Relaxed surfaces of ThCo5 (P6/mmm)

Miller indices refer to the conventional cell with roughly a = 5.0 Å, c = 4.0 Å. A slab's termination, or an adsorbate's site, needn't be the most stable one. Unless it was free, the lattice is the bulk crystal's, which may come from another functional.

A (10-10) slab (15 Co and 3 Th atoms, net moment 22.7 μB), relaxed in r2SCAN with the first 6 atoms held:
18
Lattice="3.9917 0 0 0 4.9527 0 0 0 27.0577" pbc="T T F"
Co 0 0 12.099
Co 1.996 1.238 12.814
Co 1.996 3.714 12.814
Co 0 2.476 13.529
Th 0 0 14.959
Co 1.996 2.476 14.959
Co 0 2.476 7.832
Co 1.996 1.273 8.614
Co 1.996 3.68 8.614
Co 0 0 8.683
Co 1.996 0 10.649
Th 0 2.476 10.571
Co 0 2.476 16.594
Co 1.996 1.26 17.104
Co 1.996 3.692 17.104
Co 0 0 17.919
Co 1.996 0 19.074
Th 0 2.476 19.263

A (11-20) slab (25 Co and 5 Th atoms, net moment 36.9 μB), relaxed in r2SCAN:
30
Lattice="3.9917 0 0 0 8.5783 0 0 0 28.0017" pbc="T T F"
Co 1.996 6.485 8.068
Th 0 4.19 8.978
Co 1.996 0.026 9.104
Co 0 7.262 9.127
Co 0 1.257 9.211
Co 1.996 2.138 10.16
Co 1.996 6.365 10.324
Co 0 2.925 11.392
Co 0 5.595 11.352
Co 1.996 4.227 11.463
Th 0 0.037 11.691
Co 1.996 6.474 12.741
Co 1.996 2.221 12.753
Co 1.996 0.076 14.001
Co 0 1.778 14.001
Th 0 4.364 14.001
Co 0 6.901 14.001
Co 1.996 2.221 15.248
Co 1.996 6.474 15.26
Th 0 0.037 16.31
Co 1.996 4.227 16.538
Co 0 2.925 16.61
Co 0 5.595 16.65
Co 1.996 6.365 17.678
Co 1.996 2.138 17.842
Co 0 1.257 18.79
Co 1.996 0.026 18.897
Co 0 7.262 18.875
Th 0 4.19 19.023
Co 1.996 6.485 19.934

A (11-21) slab (50 Co and 10 Th atoms, net moment 72.8 μB), relaxed in r2SCAN with the first 14 atoms held:
60
Lattice="8.5783 0 0 0 9.3949 0 0 0 26.1415" pbc="T T F"
Co 0 2.22 12.019
Co 4.289 6.918 12.019
Co 1.43 0.524 13.071
Th 4.289 0.524 13.071
Co 7.149 0.524 13.071
Co 2.145 2.873 13.071
Co 6.434 2.873 13.071
Th 0 5.222 13.071
Co 2.859 5.222 13.071
Co 5.719 5.222 13.071
Co 2.145 7.57 13.071
Co 6.434 7.57 13.071
Co 4.289 3.526 14.123
Co 0 8.223 14.123
Co 0 9.002 8.1
Th 0 2.536 8.661
Th 4.289 7.414 8.777
Co 3.031 2.674 8.924
Co 5.547 2.674 8.924
Co 2.067 0.315 8.954
Co 6.511 0.315 8.954
Co 2.265 4.949 8.993
Co 6.314 4.949 8.993
Co 1.378 7.249 8.962
Co 7.2 7.249 8.962
Co 4.289 0.911 9.834
Co 0 5.6 9.885
Co 1.267 3.795 10.733
Co 7.311 3.795 10.733
Co 2.155 1.597 10.942
Co 6.424 1.597 10.942
Co 2.976 8.575 10.882
Co 5.602 8.575 10.882
Th 4.289 3.939 11.02
Co 2.166 6.273 10.987
Co 6.412 6.273 10.987
Th 0 8.658 10.984
Th 0 1.807 15.121
Co 2.135 4.149 15.199
Co 6.444 4.149 15.199
Th 4.289 6.483 15.158
Co 2.123 8.868 15.154
Co 6.456 8.868 15.154
Co 1.313 6.566 15.26
Co 7.265 6.566 15.26
Co 3.022 1.951 15.409
Co 5.556 1.951 15.409
Co 4.289 0.146 16.256
Co 0 4.835 16.308
Co 2.024 0.797 17.149
Co 6.554 0.797 17.149
Co 1.258 3.071 17.217
Co 7.32 3.071 17.217
Co 2.222 5.431 17.187
Co 6.356 5.431 17.187
Co 2.911 7.892 17.18
Co 5.667 7.892 17.18
Th 0 7.726 17.365
Th 4.289 3.21 17.48
Co 4.289 6.139 18.042

A (20-21) slab (60 Co and 12 Th atoms, net moment 89.3 μB), relaxed in r2SCAN with the first 26 atoms held:
72
Lattice="4.9527 0 0 0 18.1254 0 0 0 26.9551" pbc="T T F"
Th 0 7.033 11.588
Th 2.476 16.096 11.588
Co 0 2.163 12.218
Co 2.476 11.226 12.218
Co 1.238 4.26 12.533
Co 3.714 4.26 12.533
Co 2.476 8.791 12.533
Co 1.238 13.322 12.533
Co 3.714 13.322 12.533
Co 0 17.854 12.533
Co 2.476 6.356 12.848
Co 0 15.419 12.848
Th 2.476 1.486 13.478
Th 0 10.549 13.478
Co 0 5.68 14.107
Co 2.476 14.742 14.107
Co 0 3.245 14.422
Co 1.238 7.776 14.422
Co 3.714 7.776 14.422
Co 2.476 12.307 14.422
Co 1.238 16.839 14.422
Co 3.714 16.839 14.422
Co 0 0.81 14.737
Co 2.476 9.873 14.737
Th 2.476 5.003 15.367
Th 0 14.066 15.367
Th 0 17.811 7.865
Co 0 13.363 8.578
Co 2.476 4.011 8.702
Co 2.476 1.63 8.848
Co 0 10.883 8.813
Co 1.29 15.332 8.774
Co 3.662 15.332 8.774
Co 1.227 6.271 8.919
Co 3.726 6.271 8.919
Co 2.476 17.441 9.078
Co 0 8.361 9.164
Th 2.476 12.705 9.545
Th 0 3.468 9.589
Co 2.476 7.903 10.068
Co 0 16.808 10.211
Co 1.217 0.72 10.645
Co 3.736 0.72 10.645
Co 1.292 9.873 10.56
Co 3.661 9.873 10.56
Co 2.476 5.32 10.669
Co 0 14.328 10.7
Co 0 11.944 10.867
Co 2.476 2.806 11.044
Co 0 9.229 15.911
Co 2.476 0.091 16.088
Co 0 6.715 16.286
Co 1.259 11.316 16.31
Co 3.693 11.316 16.31
Co 2.476 15.834 16.255
Co 1.185 2.162 16.395
Co 3.768 2.162 16.395
Co 2.476 13.354 16.744
Co 0 4.133 16.887
Th 2.476 8.568 17.366
Th 0 17.456 17.411
Co 2.476 3.675 17.791
Co 0 12.72 17.877
Co 1.249 5.765 18.036
Co 3.703 5.765 18.036
Co 2.476 1.152 18.142
Co 0 10.406 18.107
Co 1.186 14.829 18.181
Co 3.767 14.829 18.181
Co 0 8.025 18.253
Co 2.476 16.798 18.377
Th 2.476 12.35 19.09

A (30-31) slab (80 Co and 16 Th atoms, net moment 119.8 μB), relaxed in r2SCAN with the first 26 atoms held:
96
Lattice="9.9053 0 0 2.4763 12.7202 0 0 0 26.3879" pbc="T T F"
Co 4.953 0.433 11.848
Co 9.905 0.433 11.848
Th 2.476 2.312 12.521
Th 7.429 2.312 12.521
Co 4.953 6.552 12.521
Co 9.905 6.552 12.521
Co 3.714 8.672 12.521
Co 6.191 8.672 12.521
Co 8.667 8.672 12.521
Co 11.143 8.672 12.521
Co 2.476 10.792 12.521
Co 7.429 10.792 12.521
Co 4.953 4.191 13.194
Co 9.905 4.191 13.194
Co 4.953 1.83 13.867
Co 9.905 1.83 13.867
Th 2.476 6.07 13.867
Th 7.429 6.07 13.867
Co 4.953 10.31 13.867
Co 9.905 10.31 13.867
Co 3.714 12.43 13.867
Co 6.191 12.43 13.867
Co 8.667 12.43 13.867
Co 11.143 12.43 13.867
Co 4.953 7.949 14.54
Co 9.905 7.949 14.54
Co 2.473 1.904 8.019
Th 5.1 3.689 8.534
Th 9.754 3.692 8.533
Co 4.946 12.201 8.5
Co 9.91 12.21 8.484
Co 3.713 10.097 8.616
Co 6.175 10.1 8.618
Co 8.691 10.089 8.622
Co 11.133 10.088 8.617
Co 2.479 7.852 8.785
Co 7.426 7.862 8.751
Co 2.476 5.532 9.206
Co 7.428 5.572 9.29
Co 2.472 11.91 9.399
Co 7.432 11.908 9.391
Co 3.784 1.147 9.749
Co 6.224 1.166 9.727
Co 8.63 1.168 9.727
Co 1.164 1.149 9.752
Co 2.478 3.307 9.795
Th 4.955 7.475 9.759
Th 9.903 7.47 9.758
Co 7.428 3.192 9.958
Co 2.469 9.458 10.526
Co 7.432 9.458 10.516
Co 4.916 2.855 10.988
Co 9.942 2.856 10.989
Th 4.951 11.319 11.095
Th 9.905 11.332 11.075
Co 1.231 4.913 11.179
Co 3.721 4.912 11.18
Co 6.172 4.895 11.207
Co 8.686 4.895 11.207
Co 2.48 7.014 11.288
Co 7.428 7.024 11.299
Co 2.473 1.367 15.1
Co 7.43 1.357 15.089
Co 1.231 3.47 15.208
Co 3.721 3.469 15.209
Co 6.172 3.487 15.181
Co 8.686 3.487 15.181
Th 2.478 9.782 15.293
Th 7.429 9.77 15.313
Co 4.916 5.526 15.399
Co 9.942 5.527 15.4
Co 4.96 11.644 15.862
Co 9.902 11.644 15.871
Co 7.43 5.19 16.429
Th 4.955 0.912 16.63
Th 9.903 0.906 16.629
Co 2.475 5.075 16.593
Co 3.789 7.232 16.636
Co 11.074 7.234 16.638
Co 6.228 7.213 16.661
Co 8.634 7.215 16.661
Co 4.957 9.192 16.988
Co 9.902 9.193 16.997
Co 7.43 2.81 17.098
Co 2.477 2.849 17.182
Co 2.473 0.529 17.603
Co 7.432 0.519 17.637
Co 3.716 11.004 17.772
Co 6.201 11.014 17.771
Co 8.643 11.012 17.766
Co 11.159 11.002 17.77
Th 5.104 4.689 17.854
Th 9.758 4.692 17.854
Co 2.483 8.901 17.888
Co 7.425 8.891 17.904
Co 2.48 6.477 18.369

A (21-30) slab (35 Co and 7 Th atoms, net moment 52.3 μB), relaxed in r2SCAN with the first 18 atoms held:
42
Lattice="3.9917 0 0 0 13.1035 0 0 0 27.7785" pbc="T T F"
Co 0 11.232 11.593
Co 1.996 3.276 11.863
Co 1.996 9.828 11.863
Co 0 8.424 12.133
Th 0 5.616 12.673
Co 1.996 12.168 12.673
Co 0 2.808 13.214
Co 1.996 1.404 13.484
Co 1.996 7.956 13.484
Co 0 0 13.754
Co 1.996 3.744 14.295
Th 0 10.296 14.295
Co 0 7.488 14.835
Co 1.996 6.084 15.105
Co 1.996 12.636 15.105
Co 0 4.68 15.375
Th 0 1.872 15.916
Co 1.996 8.424 15.916
Co 1.996 11.526 8.053
Co 0 1.896 8.51
Co 1.996 0.642 8.724
Co 0 12.351 8.964
Co 1.996 2.937 9.386
Th 0 9.365 9.494
Co 0 6.494 10.089
Co 0 3.901 10.23
Co 1.996 5.194 10.153
Co 1.996 11.697 10.299
Co 1.996 7.492 10.93
Th 0 1.04 11.111
Co 0 12.355 16.423
Co 1.996 10.754 16.708
Co 1.996 4.338 16.83
Co 0 9.069 16.847
Co 1.996 13.012 17.583
Th 0 6.567 17.755
Co 0 3.694 17.955
Co 1.996 8.93 18.226
Co 1.996 2.462 18.341
Co 0 1.086 18.628
Th 0 11.075 18.854
Co 1.996 0.56 19.726

A (21-31) slab (35 Co and 7 Th atoms, net moment 52.6 μB), relaxed in r2SCAN with the first 14 atoms held:
42
Lattice="6.361 0 0 3.0818 8.8751 0 0 0 25.6333" pbc="T T F"
Co 4.721 2.365 11.064
Co 2.505 1.339 11.315
Co 2.793 3.725 11.815
Co 4.334 8.163 11.815
Th 7.515 8.163 11.815
Co 3.082 6.111 12.316
Co 7.226 5.086 12.566
Co 5.01 4.06 12.817
Co 3.757 2.009 13.317
Th 6.938 2.009 13.317
Co 5.298 6.446 13.317
Co 5.587 8.832 13.818
Co 3.37 7.807 14.068
Co 7.515 6.781 14.319
Co 5.043 6.693 7.958
Co 2.68 5.843 8.185
Co 6.784 4.858 8.418
Th 2.503 2.665 8.747
Co 7.172 7.239 8.768
Co 5.622 2.843 8.957
Co 4.497 0.645 9.382
Co 5.31 8.557 9.468
Co 3.059 7.647 9.563
Co 0.364 0.968 10.253
Co 8.184 5.408 10.283
Th 4.982 5.476 10.36
Co 7.099 3.301 10.702
Co 6.357 4.76 14.836
Co 4.829 0.257 14.857
Th 3.148 4.81 14.859
Co 5.005 2.819 15.22
Co 2.949 1.624 15.523
Co 0.894 0.43 15.735
Co 7.23 2.905 16.37
Co 8.847 7.419 16.41
Th 5.71 7.361 16.55
Co 7.595 5.201 16.883
Co 5.354 4.312 17.018
Co 3.109 3.373 17.237
Th 5.276 1.146 17.59
Co 2.132 1.314 17.622
Co 3.415 5.695 17.651
